Relaxed surfaces of Cu2SiSe3 (Cmc21)

Miller indices refer to the conventional cell with roughly a = 11.6 Å, b = 6.7 Å, c = 6.3 Å. A slab's termination, or an adsorbate's site, needn't be the most stable one. Unless it was free, the lattice is the bulk crystal's, which may come from another functional.

A (100) slab (8 Cu, 12 Se and 4 Si atoms), relaxed in r2SCAN+rVV10:
24
Lattice="6.3757 0 0 0 6.6829 0 0 0 23.6746" pbc="T T F"
Se 5.607 1.224 7.014
Se 2.419 5.459 7.014
Cu 3.444 0.76 7.765
Cu 0.257 5.923 7.765
Si 6.158 2.17 8.955
Se 2.181 2.311 9
Se 5.369 4.372 9
Si 2.971 4.513 8.955
Cu 3.199 1.094 10.801
Cu 0.011 5.589 10.801
Se 5.567 1.15 10.88
Se 2.379 5.533 10.88
Se 2.379 2.191 12.795
Se 5.567 4.491 12.795
Cu 0.011 2.247 12.874
Cu 3.199 4.435 12.874
Se 5.369 1.031 14.674
Si 2.971 1.171 14.72
Si 6.158 5.512 14.72
Se 2.181 5.652 14.674
Cu 0.257 2.582 15.909
Cu 3.444 4.101 15.909
Se 2.419 2.117 16.661
Se 5.607 4.566 16.661

A (010) slab (16 Cu, 24 Se and 8 Si atoms), relaxed in r2SCAN+rVV10:
48
Lattice="6.3757 0 0 0 11.5002 0 0 0 25.3448" pbc="T T F"
Se 2.143 0 6.979
Se 2.498 3.895 7.054
Se 2.498 7.605 7.054
Cu 0.329 3.708 7.837
Cu 0.329 7.793 7.837
Se 5.333 1.849 8
Se 5.333 9.651 8
Si 0.25 0 8.097
Si 3.029 5.75 8.191
Se 5.499 5.75 8.246
Cu 2.928 1.866 8.26
Cu 2.928 9.634 8.26
Cu 0.032 1.789 10.129
Cu 0.032 9.711 10.129
Se 2.314 5.75 10.446
Si 6.284 5.75 10.443
Se 2.371 1.919 10.579
Se 2.371 9.582 10.579
Se 5.66 3.823 11.452
Se 5.66 7.678 11.452
Si 2.998 0 11.568
Se 5.382 0 11.564
Cu 3.292 3.895 11.636
Cu 3.292 7.605 11.636
Cu 0.104 3.895 13.709
Cu 0.104 7.605 13.709
Se 2.194 0 13.781
Si 6.186 0 13.777
Se 2.473 3.823 13.892
Se 2.473 7.678 13.892
Se 5.559 1.919 14.766
Se 5.559 9.582 14.766
Si 3.096 5.75 14.902
Se 5.502 5.75 14.898
Cu 3.22 1.789 15.216
Cu 3.22 9.711 15.216
Cu 6.116 1.866 17.085
Se 2.311 5.75 17.099
Cu 6.116 9.634 17.085
Si 3.438 0 17.247
Si 6.217 5.75 17.154
Se 2.145 1.849 17.344
Se 2.145 9.651 17.344
Cu 3.517 3.708 17.508
Cu 3.517 7.793 17.508
Se 5.686 3.895 18.291
Se 5.686 7.605 18.291
Se 5.331 0 18.366

A (110) slab (8 Cu, 12 Se and 4 Si atoms), relaxed in r2SCAN+rVV10 with the first 8 atoms held:
24
Lattice="6.3757 0 0 0 6.6505 0 0 0 23.8278" pbc="T T F"
Si 3.044 2.184 10.933
Cu 0.039 4.359 10.91
Se 5.447 2.157 10.98
Se 2.414 4.346 10.979
Se 2.259 1.071 12.848
Se 5.601 5.532 12.849
Si 6.232 1.044 12.895
Cu 3.226 5.519 12.918
Se 2.217 4.6 6.866
Se 5.546 2.305 6.956
Si 0.257 4.059 7.732
Cu 3.401 2.811 7.802
Cu 0.086 1.278 8.916
Cu 3.21 5.327 8.921
Se 5.582 5.594 8.977
Se 2.451 1.042 9.085
Se 5.639 2.186 14.742
Cu 3.274 1.95 14.912
Se 2.395 4.284 14.851
Cu 0.022 4.552 14.907
Cu 0.213 0.417 16.026
Si 3.445 5.82 16.095
Se 2.359 0.923 16.872
Se 5.405 5.278 16.962
